Relaxed structures from a DFT study of a vacancy of Al next to a vacancy of O in Al2O3 (R-3c)

They can include metastable forms and reference structures, such as a clean host or a free molecule. Learned potentials proposed many of the starting structures, and made any amorphous part.

A periodic cell (Al75O113, charge +1, net moment 2 μB), relaxed in HSE06:
188
Lattice="4.7529 10.9763 -4.3267 7.1293 -9.6043 -4.3267 -11.8822 -1.372 -4.3267" pbc="T T T"
O -0.728 -1.486 -11.879
O 1.651 0.114 -11.879
O -0.92 1.374 -11.879
Al -0.002 -0.002 -11.063
Al -0.004 -2.745 -10.583
Al -2.385 1.371 -10.59
Al 2.381 1.369 -10.585
O -1.646 -5.381 -9.742
O -3.832 -4.122 -9.741
O 0.922 -4.117 -9.735
O -1.647 -2.851 -9.723
O 3.108 -2.863 -9.741
O -4.035 -1.259 -9.744
O 0.725 -1.253 -9.711
O 5.482 -1.265 -9.738
O -1.452 0.013 -9.712
O 3.289 0 -9.714
O -4.035 1.261 -9.737
O 0.734 1.259 -9.708
O 5.485 1.26 -9.745
O -1.655 2.85 -9.728
O 3.097 2.847 -9.706
O -3.841 4.116 -9.743
O 0.929 4.111 -9.724
O -1.658 5.381 -9.75
Al -0.005 2.745 -8.955
Al -4.752 -5.497 -8.897
Al 0.002 -5.492 -8.901
Al -2.39 -1.366 -8.914
Al 2.38 -1.395 -8.921
Al 7.141 -1.373 -8.894
Al -4.763 2.745 -8.902
Al 4.773 2.749 -8.907
Al -2.384 6.869 -8.9
Al -2.406 4.142 -8.451
Al -4.749 -8.248 -8.418
Al -2.386 -4.127 -8.43
Al 2.376 -4.122 -8.42
Al -4.758 -0.001 -8.421
Al -0.004 0.003 -8.402
Al 4.783 -0.017 -8.446
Al 9.517 0.007 -8.417
Al 2.378 4.118 -8.407
Al -4.765 8.239 -8.42
O -0.92 -9.6 -7.558
O -3.102 -8.344 -7.558
O -5.47 -6.751 -7.564
O -0.726 -6.755 -7.571
O -3.295 -5.492 -7.57
O 1.45 -5.482 -7.569
O -5.479 -4.232 -7.578
O -0.737 -4.241 -7.581
O 4.02 -4.219 -7.574
O -3.11 -2.642 -7.583
O 1.649 -2.62 -7.599
O 6.399 -2.63 -7.576
O -5.66 -1.378 -7.575
O 3.828 -1.356 -7.571
O 8.581 -1.374 -7.567
O -3.109 -0.116 -7.598
O 6.404 -0.112 -7.577
O -5.465 1.487 -7.565
O 4.083 1.476 -7.593
O 8.78 1.483 -7.564
O -3.295 2.761 -7.58
O 6.212 2.751 -7.572
O -5.485 4.002 -7.575
O 8.778 4.006 -7.565
O -0.741 4.064 -7.629
O -7.859 5.593 -7.562
O -3.111 5.603 -7.579
O 1.643 5.586 -7.568
O -5.678 6.863 -7.565
O -0.931 6.875 -7.578
O -3.11 8.12 -7.565
O -0.919 -1.352 -7.525
O 1.607 -0.073 -7.474
O -0.715 1.489 -7.496
O 1.422 2.708 -7.503
O 4.012 3.982 -7.549
Al -7.132 -6.855 -6.753
Al -0.022 -2.778 -6.771
Al -2.415 1.388 -6.769
Al 2.506 1.374 -6.824
Al -2.374 -6.862 -6.733
Al 2.382 -6.855 -6.729
Al -4.766 -2.758 -6.733
Al 4.762 -2.752 -6.73
Al 9.503 -2.749 -6.743
Al -7.102 1.384 -6.707
Al 7.133 1.371 -6.742
Al -4.76 5.492 -6.74
Al 4.749 5.488 -6.728
Al 0 5.554 -6.736
Al -2.37 9.604 -6.747
Al -0.142 2.925 -6.381
Al -4.754 -5.489 -6.255
Al -0.004 -5.495 -6.26
Al -2.412 -1.447 -6.282
Al 2.431 -1.369 -6.279
Al 7.132 -1.373 -6.257
Al -4.75 2.759 -6.259
Al -2.384 6.861 -6.26
Al 2.388 -9.601 -6.246
Al 4.751 -5.486 -6.235
Al -7.112 -1.373 -6.225
Al -9.501 2.74 -6.248
Al 4.768 2.75 -6.248
Al 2.385 6.859 -6.238
Al 7.117 6.868 -6.249
O 3.103 -8.111 -5.405
O 0.917 -6.848 -5.406
O 5.666 -6.83 -5.37
O -1.643 -5.605 -5.403
O 3.096 -5.587 -5.406
O 7.867 -5.596 -5.416
O -8.774 -4.008 -5.41
O -4.023 -4.013 -5.411
O 0.738 -3.966 -5.414
O 5.481 -3.996 -5.407
O -1.459 -2.75 -5.414
O -6.202 -2.75 -5.41
O 3.305 -2.736 -5.413
O 0.818 -1.688 -5.419
O -8.741 -1.484 -5.373
O -4.031 -1.494 -5.412
O 5.474 -1.475 -5.42
O -6.381 0.117 -5.395
O -1.874 0.12 -5.421
O 3.024 0.151 -5.397
O -8.579 1.367 -5.414
O -3.798 1.35 -5.41
O 5.654 1.371 -5.407
O -6.389 2.633 -5.408
O -1.631 2.637 -5.415
O 3.001 2.557 -5.416
O -4.021 4.223 -5.409
O 0.704 4.2 -5.419
O 5.465 4.216 -5.401
O -1.457 5.485 -5.42
O 3.285 5.461 -5.407
O 0.725 6.735 -5.406
O 5.469 6.74 -5.405
O 3.084 8.316 -5.365
O 0.913 9.6 -5.404
Al 4.77 -8.242 -4.583
Al -2.376 -4.117 -4.559
Al 2.373 -4.101 -4.552
Al -9.522 -0.009 -4.577
Al 4.769 -0.012 -4.553
Al 2.355 4.09 -4.568
Al 4.755 8.253 -4.582
Al -4.736 -0.004 -4.547
Al -2.38 4.12 -4.547
Al 2.389 -6.853 -4.085
Al -4.748 -2.742 -4.088
Al 4.755 -2.744 -4.085
Al -7.125 1.361 -4.076
Al -0.012 5.487 -4.078
Al 4.737 5.49 -4.083
Al -0.054 -2.675 -4.007
Al -2.291 1.372 -4.002
Al 2.459 1.306 -3.918
O 3.828 -4.113 -3.251
O 4.038 -1.254 -3.25
O 1.633 2.816 -3.29
O 3.826 4.091 -3.254
O 1.645 5.356 -3.254
O 1.64 -5.378 -3.245
O -0.93 -4.13 -3.241
O -3.116 -2.873 -3.235
O 1.643 -2.86 -3.238
O -5.477 -1.26 -3.248
O -0.782 -1.322 -3.16
O -3.301 0.005 -3.236
O 1.546 0.009 -3.18
O -5.475 1.268 -3.243
O -0.74 1.342 -3.185
O 4.093 1.263 -3.223
O -3.104 2.866 -3.245
O -0.927 4.134 -3.236
Al -2.378 -1.375 -2.38
Al 2.375 -1.37 -2.387
Al -0.007 2.744 -2.382
Al 0 0.005 -2.128
O 0.932 -1.367 -1.079
O -1.653 -0.116 -1.075
O 0.728 1.493 -1.075

A periodic cell (Al75O113, net moment 1 μB), relaxed in HSE06:
188
Lattice="4.7529 10.9763 -4.3267 7.1293 -9.6043 -4.3267 -11.8822 -1.372 -4.3267" pbc="T T T"
O -0.735 -1.478 -11.897
O 1.66 0.118 -11.899
O -0.91 1.372 -11.892
Al 0.01 -0.006 -11.056
Al -0.002 -2.745 -10.596
Al -2.376 1.37 -10.558
Al 2.379 1.371 -10.577
O 3.148 -2.779 -9.852
O -1.714 -5.378 -9.756
O 0.823 -4.123 -9.808
O 3.116 2.877 -9.756
O -3.834 4.115 -9.754
O -3.845 -4.112 -9.731
O -1.663 -2.861 -9.73
O -4.034 -1.264 -9.731
O 0.73 -1.257 -9.739
O 5.491 -1.244 -9.747
O -1.454 -0.003 -9.729
O 3.304 0.015 -9.738
O -4.038 1.259 -9.743
O 0.734 1.263 -9.732
O 5.485 1.272 -9.739
O -1.647 2.855 -9.738
O 0.917 4.11 -9.732
O -1.649 5.378 -9.741
Al -0.078 -5.421 -9.063
Al 2.433 -1.45 -8.969
Al -4.752 -5.49 -8.887
Al -2.384 -1.373 -8.899
Al 7.123 -1.39 -8.888
Al -0.013 2.738 -8.884
Al 4.753 2.741 -8.899
Al -4.758 2.76 -8.891
Al -2.387 6.854 -8.89
Al -4.749 -8.228 -8.416
Al -2.394 -4.105 -8.43
Al -4.754 0.007 -8.412
Al 0.003 -0.015 -8.424
Al 4.748 -0.007 -8.416
Al 9.507 -0.007 -8.408
Al -2.394 4.126 -8.394
Al 2.353 4.111 -8.397
Al -4.754 8.211 -8.399
O -0.908 -9.577 -7.572
O -3.091 -8.336 -7.576
O -5.466 -6.75 -7.56
O -0.626 -6.674 -7.564
O -3.275 -5.485 -7.568
O -0.645 -4.269 -7.582
O -5.47 -4.227 -7.561
O -3.097 -2.642 -7.561
O 6.408 -2.627 -7.571
O 1.562 -2.438 -7.556
O -5.671 -1.367 -7.566
O -0.928 -1.383 -7.567
O 3.826 -1.37 -7.573
O 8.576 -1.366 -7.571
O -3.103 -0.119 -7.575
O 1.635 -0.147 -7.561
O 6.396 -0.104 -7.573
O -5.492 1.478 -7.567
O -0.723 1.472 -7.57
O 4.017 1.488 -7.577
O 8.787 1.479 -7.557
O -3.293 2.71 -7.62
O 1.456 2.733 -7.573
O 6.201 2.751 -7.583
O -5.485 3.995 -7.586
O -0.729 3.998 -7.572
O 4.029 4.012 -7.6
O 8.787 4.004 -7.565
O -7.9 5.602 -7.61
O -3.099 5.607 -7.586
O 1.642 5.601 -7.561
O -5.692 6.857 -7.582
O -0.911 6.865 -7.574
O -3.08 8.154 -7.624
O 4.124 -4.263 -7.514
Al 4.73 -2.778 -6.776
Al 9.48 -2.742 -6.756
Al -7.12 -6.856 -6.719
Al -2.394 -6.868 -6.73
Al -4.757 -2.745 -6.725
Al -0.051 -2.749 -6.698
Al -7.132 1.375 -6.731
Al -2.378 1.38 -6.735
Al 2.371 1.38 -6.72
Al 7.131 1.367 -6.727
Al -0.015 5.486 -6.718
Al 4.748 5.49 -6.721
Al -2.385 9.605 -6.739
Al 2.529 -7.034 -6.587
Al -4.754 5.484 -6.525
Al 4.79 -5.45 -6.279
Al -2.385 -1.362 -6.252
Al -9.532 2.73 -6.27
Al -4.742 2.747 -6.274
Al -2.376 6.861 -6.271
Al 2.377 -9.67 -6.243
Al -4.758 -5.486 -6.241
Al -0.129 -5.492 -6.155
Al -7.127 -1.368 -6.242
Al 7.107 -1.377 -6.249
Al 2.409 -1.345 -6.207
Al -0.03 2.747 -6.229
Al 4.749 2.743 -6.249
Al 2.368 6.859 -6.231
Al 7.132 6.862 -6.249
O 0.946 -6.828 -5.477
O 0.765 -4.046 -5.498
O -4.021 4.148 -5.492
O 5.668 -6.865 -5.401
O -1.706 -5.593 -5.385
O 3.093 -5.637 -5.437
O 7.859 -5.606 -5.395
O -8.779 -4.001 -5.427
O -4.027 -4.004 -5.402
O 5.496 -4 -5.367
O -1.453 -2.762 -5.41
O -6.203 -2.741 -5.412
O 3.286 -2.749 -5.417
O -8.776 -1.474 -5.418
O -4.021 -1.488 -5.405
O 0.726 -1.498 -5.381
O 5.469 -1.481 -5.407
O -6.395 0.13 -5.398
O -1.644 0.103 -5.408
O 3.111 0.128 -5.399
O -8.574 1.396 -5.396
O -3.832 1.351 -5.424
O 0.922 1.37 -5.407
O 5.67 1.374 -5.411
O -1.67 2.638 -5.399
O 3.104 2.639 -5.41
O -6.385 2.671 -5.363
O 0.729 4.22 -5.414
O 5.477 4.224 -5.424
O -1.452 5.492 -5.41
O 3.297 5.482 -5.421
O 0.728 6.744 -5.405
O 5.477 6.746 -5.427
O 3.109 8.344 -5.416
O 0.928 9.584 -5.403
O 3.114 -8.192 -5.347
Al 2.392 -4.127 -4.585
Al -9.491 -0.001 -4.569
Al -4.736 0.004 -4.572
Al -0.003 0.004 -4.56
Al 4.764 -0.001 -4.558
Al 2.37 4.124 -4.573
Al -2.531 4.214 -4.555
Al 4.764 8.227 -4.562
Al 4.786 -8.245 -4.539
Al -2.407 -4.1 -4.532
Al -4.765 -2.743 -4.086
Al 0.001 -2.726 -4.06
Al 4.765 -2.747 -4.1
Al -7.104 1.397 -4.083
Al -2.368 1.394 -4.11
Al 2.379 1.374 -4.078
Al -0.036 5.46 -4.083
Al 4.766 5.498 -4.077
Al 2.391 -6.853 -4.025
O 1.638 -5.376 -3.264
O -0.915 -4.118 -3.265
O 3.829 -4.127 -3.262
O 1.648 -2.866 -3.261
O 4.028 -1.262 -3.251
O 1.634 5.368 -3.256
O -3.106 -2.851 -3.244
O -0.731 -1.261 -3.239
O -5.478 -1.246 -3.247
O -3.294 0.004 -3.238
O 1.458 -0.004 -3.247
O -0.727 1.249 -3.243
O -5.457 1.29 -3.23
O 4.028 1.264 -3.239
O -3.128 2.831 -3.234
O 1.656 2.847 -3.239
O -0.885 4.081 -3.231
O 3.832 4.123 -3.237
Al -2.369 -1.371 -2.397
Al 2.383 -1.374 -2.4
Al -0.004 2.732 -2.403
Al 0.006 -0.002 -1.917
O 0.923 -1.373 -1.088
O -1.643 -0.116 -1.075
O 0.734 1.483 -1.079

A periodic cell (Al75O113, charge -1), relaxed in HSE06:
188
Lattice="4.7529 10.9763 -4.3267 7.1293 -9.6043 -4.3267 -11.8822 -1.372 -4.3267" pbc="T T T"
O -0.738 -1.477 -11.897
O 1.658 0.115 -11.898
O -0.911 1.37 -11.893
Al 0.009 -0.008 -11.042
Al -0.001 -2.741 -10.594
Al 2.382 1.348 -10.557
Al -2.375 1.369 -10.557
O 3.15 -2.789 -9.867
O -1.712 -5.38 -9.755
O 0.814 -4.136 -9.838
O 5.496 -1.248 -9.754
O 3.114 2.872 -9.753
O -3.834 4.114 -9.755
O -3.842 -4.113 -9.732
O -1.662 -2.862 -9.731
O -4.031 -1.264 -9.734
O 0.72 -1.257 -9.738
O -1.455 0.004 -9.73
O 3.301 -0.008 -9.732
O -4.04 1.259 -9.746
O 0.728 1.271 -9.738
O 5.484 1.273 -9.743
O -1.648 2.857 -9.738
O 0.916 4.111 -9.733
O -1.648 5.378 -9.743
Al -0.074 -5.417 -9.06
Al -4.749 -5.49 -8.885
Al 2.378 -1.558 -8.876
Al -2.373 -1.365 -8.895
Al 7.117 -1.388 -8.886
Al -0.012 2.738 -8.88
Al 4.754 2.74 -8.9
Al -4.759 2.758 -8.893
Al -2.388 6.853 -8.891
Al -4.747 -8.232 -8.414
Al -2.385 -4.105 -8.424
Al -4.756 0 -8.415
Al 0.038 -0.013 -8.401
Al 4.722 -0.014 -8.422
Al 9.506 -0.008 -8.409
Al -2.395 4.124 -8.395
Al 2.352 4.117 -8.396
Al -4.756 8.21 -8.396
O -0.908 -9.582 -7.57
O -3.09 -8.34 -7.576
O -5.463 -6.753 -7.558
O -0.629 -6.681 -7.559
O -3.272 -5.487 -7.567
O -0.638 -4.278 -7.587
O -5.469 -4.228 -7.56
O -3.097 -2.644 -7.565
O 6.407 -2.628 -7.568
O -5.672 -1.368 -7.567
O -0.933 -1.374 -7.571
O 3.843 -1.369 -7.572
O 8.575 -1.365 -7.571
O -3.108 -0.119 -7.576
O 6.391 -0.104 -7.579
O 1.648 -0.048 -7.552
O -5.494 1.474 -7.568
O -0.726 1.481 -7.569
O 4.028 1.501 -7.577
O 8.785 1.479 -7.56
O -3.294 2.706 -7.621
O 1.452 2.757 -7.566
O 6.206 2.755 -7.585
O -5.484 3.989 -7.592
O -0.734 4.003 -7.571
O 4.031 4.019 -7.602
O 8.789 4.004 -7.567
O -7.906 5.602 -7.618
O -3.099 5.603 -7.592
O 1.64 5.607 -7.562
O -5.695 6.856 -7.587
O -0.911 6.864 -7.577
O -3.078 8.151 -7.631
O 4.153 -4.276 -7.514
O 1.618 -2.507 -7.521
Al 4.71 -2.778 -6.773
Al 0.059 -2.737 -6.776
Al 9.48 -2.741 -6.754
Al -7.119 -6.855 -6.719
Al -2.391 -6.876 -6.729
Al -4.753 -2.743 -6.728
Al -7.134 1.371 -6.73
Al -2.377 1.374 -6.737
Al 2.369 1.383 -6.729
Al 7.127 1.364 -6.731
Al -0.015 5.488 -6.716
Al 4.748 5.494 -6.724
Al -2.395 9.597 -6.73
Al 2.529 -7.031 -6.588
Al -4.755 5.482 -6.524
Al 4.801 -5.451 -6.281
Al -2.357 -1.38 -6.254
Al 2.352 -1.37 -6.279
Al -9.53 2.729 -6.268
Al -4.743 2.742 -6.276
Al 4.748 2.742 -6.253
Al -2.381 6.862 -6.271
Al 7.13 6.862 -6.258
Al 2.374 -9.671 -6.246
Al -4.756 -5.486 -6.242
Al -0.13 -5.477 -6.151
Al -7.129 -1.372 -6.248
Al 7.105 -1.378 -6.25
Al -0.03 2.749 -6.227
Al 2.368 6.859 -6.236
O 0.946 -6.826 -5.48
O 0.749 -4.053 -5.453
O -4.022 4.142 -5.495
O 5.67 -6.867 -5.399
O -1.709 -5.596 -5.385
O 3.096 -5.638 -5.438
O 7.863 -5.608 -5.391
O -8.78 -4.003 -5.428
O -4.026 -4.005 -5.403
O 5.504 -4.006 -5.361
O -1.446 -2.771 -5.421
O -6.201 -2.742 -5.414
O 3.304 -2.742 -5.4
O -8.777 -1.475 -5.415
O -4.014 -1.49 -5.408
O 0.714 -1.483 -5.365
O 5.478 -1.48 -5.401
O -6.395 0.127 -5.399
O -1.646 0.106 -5.408
O 3.1 0.118 -5.402
O -3.835 1.349 -5.425
O -8.573 1.393 -5.394
O 0.914 1.388 -5.387
O 5.669 1.372 -5.413
O -1.673 2.64 -5.398
O 3.105 2.642 -5.411
O -6.385 2.668 -5.361
O 0.728 4.225 -5.412
O 5.475 4.223 -5.425
O -1.451 5.492 -5.412
O 3.296 5.481 -5.421
O 0.728 6.747 -5.404
O 5.476 6.744 -5.427
O 3.106 8.345 -5.416
O 0.927 9.585 -5.405
O 3.115 -8.192 -5.35
Al 2.392 -4.115 -4.598
Al -9.492 -0.004 -4.56
Al -4.734 -0.002 -4.576
Al 0 0.003 -4.56
Al 4.747 -0.008 -4.572
Al 2.369 4.122 -4.572
Al -2.533 4.214 -4.557
Al 4.762 8.226 -4.563
Al 4.786 -8.245 -4.538
Al -2.4 -4.092 -4.54
Al -4.765 -2.743 -4.089
Al -0.001 -2.731 -4.097
Al 4.76 -2.746 -4.105
Al -7.105 1.395 -4.08
Al -2.367 1.392 -4.112
Al 2.377 1.364 -4.09
Al -0.038 5.46 -4.079
Al 4.765 5.498 -4.078
Al 2.391 -6.847 -4.027
O 1.642 -5.378 -3.257
O -0.921 -4.116 -3.259
O 3.831 -4.13 -3.259
O 1.646 -2.866 -3.258
O 1.635 5.367 -3.254
O -3.109 -2.848 -3.245
O -0.734 -1.265 -3.238
O 4.03 -1.261 -3.243
O -5.48 -1.247 -3.249
O -3.296 0.002 -3.239
O 1.456 0 -3.237
O -0.73 1.246 -3.237
O -5.456 1.29 -3.231
O 4.026 1.263 -3.241
O -3.127 2.826 -3.235
O 1.663 2.845 -3.235
O -0.87 4.071 -3.229
O 3.834 4.123 -3.235
Al -2.368 -1.372 -2.4
Al 2.379 -1.376 -2.404
Al 0.003 2.725 -2.402
Al 0.005 -0.007 -1.92
O 0.922 -1.374 -1.087
O -1.645 -0.116 -1.075
O 0.734 1.48 -1.076

A periodic cell (Al75O113, charge +1, net moment 2 μB), relaxed in DD-r2SCAN (32.2% exact exchange):
188
Lattice="4.7188 10.8976 -4.2966 7.0782 -9.5354 -4.2966 -11.797 -1.3622 -4.2966" pbc="T T T"
O -0.724 -1.475 -11.795
O 1.638 0.112 -11.795
O -0.914 1.363 -11.794
Al -0.002 -0.002 -10.985
Al -0.004 -2.727 -10.509
Al -2.368 1.361 -10.515
Al 2.363 1.359 -10.511
O -1.635 -5.344 -9.673
O -3.807 -4.093 -9.672
O 0.914 -4.087 -9.664
O -1.636 -2.832 -9.655
O 3.085 -2.841 -9.672
O -4.006 -1.251 -9.674
O 5.444 -1.256 -9.67
O -4.005 1.251 -9.666
O 5.446 1.251 -9.677
O -1.644 2.828 -9.658
O -3.815 4.086 -9.674
O 0.92 4.081 -9.654
O -1.646 5.342 -9.68
O 0.719 -1.245 -9.642
O -1.443 0.011 -9.641
O 3.265 0 -9.646
O 0.727 1.249 -9.638
O 3.074 2.825 -9.636
Al -2.373 -1.358 -8.852
Al 2.363 -1.384 -8.859
Al -0.006 2.725 -8.889
Al -4.721 -5.458 -8.833
Al 0 -5.454 -8.834
Al 7.089 -1.363 -8.831
Al -4.729 2.725 -8.835
Al 4.739 2.728 -8.843
Al -2.368 6.82 -8.837
Al -4.716 -8.189 -8.359
Al -2.37 -4.101 -8.373
Al 2.358 -4.092 -8.36
Al -4.723 -0.001 -8.36
Al 4.75 -0.015 -8.389
Al 9.448 0.006 -8.359
Al -2.39 4.112 -8.392
Al -4.732 8.179 -8.362
Al -0.006 0.001 -8.343
Al 2.36 4.088 -8.348
O -0.737 4.032 -7.572
O -0.914 -9.532 -7.505
O -3.081 -8.284 -7.503
O -5.434 -6.704 -7.511
O -0.722 -6.708 -7.515
O -3.272 -5.454 -7.516
O 1.44 -5.443 -7.515
O -5.443 -4.202 -7.524
O -0.735 -4.212 -7.528
O 3.99 -4.187 -7.52
O -3.089 -2.627 -7.53
O 1.638 -2.599 -7.54
O 6.352 -2.612 -7.522
O -5.619 -1.369 -7.521
O 8.52 -1.364 -7.514
O -0.907 -1.349 -7.469
O 3.804 -1.346 -7.52
O -3.085 -0.118 -7.539
O 6.358 -0.111 -7.523
O -5.426 1.475 -7.511
O 4.053 1.464 -7.539
O 8.716 1.471 -7.509
O -3.272 2.742 -7.527
O 6.168 2.731 -7.517
O -5.447 3.973 -7.519
O 3.982 3.953 -7.495
O 8.713 3.977 -7.511
O 1.629 5.544 -7.514
O -7.804 5.551 -7.508
O -3.09 5.563 -7.525
O -5.636 6.813 -7.511
O -0.923 6.826 -7.525
O -3.088 8.063 -7.513
O 1.598 -0.071 -7.424
O -0.713 1.473 -7.437
O 1.411 2.688 -7.449
Al 2.488 1.366 -6.775
Al -7.083 -6.806 -6.704
Al -2.357 -6.813 -6.684
Al 2.362 -6.806 -6.679
Al -0.018 -2.768 -6.719
Al -4.734 -2.739 -6.685
Al 4.728 -2.732 -6.681
Al 9.434 -2.73 -6.694
Al -7.052 1.374 -6.659
Al -2.405 1.38 -6.716
Al 7.082 1.361 -6.692
Al 4.714 5.447 -6.677
Al -4.726 5.45 -6.69
Al -0.002 5.512 -6.688
Al -2.353 9.536 -6.7
Al -0.141 2.9 -6.333
Al 2.371 -9.532 -6.205
Al -4.721 -5.451 -6.212
Al -0.002 -5.454 -6.208
Al 4.716 -5.446 -6.191
Al -7.062 -1.362 -6.182
Al -2.392 -1.45 -6.246
Al 2.423 -1.352 -6.242
Al 7.08 -1.364 -6.214
Al -9.434 2.72 -6.204
Al -4.716 2.735 -6.207
Al 4.734 2.73 -6.204
Al -2.368 6.812 -6.216
Al 2.366 6.809 -6.193
Al 7.065 6.818 -6.207
O 3.082 -8.054 -5.367
O 0.91 -6.801 -5.366
O -1.633 -5.566 -5.363
O 7.809 -5.555 -5.376
O 3.073 -5.547 -5.367
O -8.712 -3.981 -5.373
O -3.995 -3.984 -5.372
O 5.439 -3.968 -5.368
O 0.727 -3.939 -5.38
O -6.157 -2.729 -5.372
O -1.447 -2.733 -5.374
O 3.275 -2.713 -5.375
O 0.815 -1.647 -5.374
O -3.996 -1.481 -5.375
O 5.433 -1.464 -5.381
O -6.336 0.116 -5.357
O -1.838 0.102 -5.376
O 3.007 0.151 -5.36
O -3.77 1.345 -5.375
O -8.52 1.356 -5.375
O 5.614 1.361 -5.368
O 2.978 2.54 -5.378
O -6.346 2.614 -5.368
O -1.62 2.616 -5.373
O -3.993 4.193 -5.37
O 0.698 4.169 -5.379
O 5.426 4.185 -5.361
O -1.448 5.445 -5.382
O 3.259 5.422 -5.367
O 0.719 6.686 -5.367
O 5.429 6.693 -5.367
O 0.905 9.532 -5.368
O 5.623 -6.781 -5.332
O -8.679 -1.473 -5.335
O 3.061 8.255 -5.326
Al 4.735 -8.184 -4.548
Al -2.361 -4.09 -4.524
Al 2.348 -4.073 -4.523
Al -9.455 -0.009 -4.543
Al -4.701 0.002 -4.518
Al 4.734 -0.012 -4.519
Al -2.365 4.092 -4.513
Al 2.338 4.062 -4.533
Al 4.72 8.193 -4.548
Al 2.371 -6.804 -4.056
Al -4.714 -2.72 -4.06
Al 4.717 -2.725 -4.056
Al 4.703 5.45 -4.053
Al -0.058 -2.664 -3.974
Al -7.076 1.352 -4.047
Al -2.281 1.37 -3.97
Al -0.012 5.447 -4.049
Al 2.44 1.299 -3.892
O 1.62 2.797 -3.264
O 1.626 -5.341 -3.222
O -0.926 -4.105 -3.216
O 3.798 -4.084 -3.229
O -3.095 -2.852 -3.211
O 1.628 -2.838 -3.219
O -5.437 -1.25 -3.227
O 4.007 -1.245 -3.226
O -3.274 0.006 -3.216
O 1.536 0.011 -3.157
O -5.436 1.26 -3.22
O -0.737 1.333 -3.163
O 4.063 1.255 -3.2
O -3.084 2.848 -3.219
O -0.921 4.104 -3.212
O 3.798 4.061 -3.23
O 1.632 5.319 -3.23
O -0.775 -1.317 -3.136
Al -2.36 -1.365 -2.363
Al 2.356 -1.36 -2.37
Al -0.008 2.724 -2.363
Al -0.001 0.003 -2.114
O 0.924 -1.358 -1.07
O -1.641 -0.114 -1.066
O 0.722 1.481 -1.067
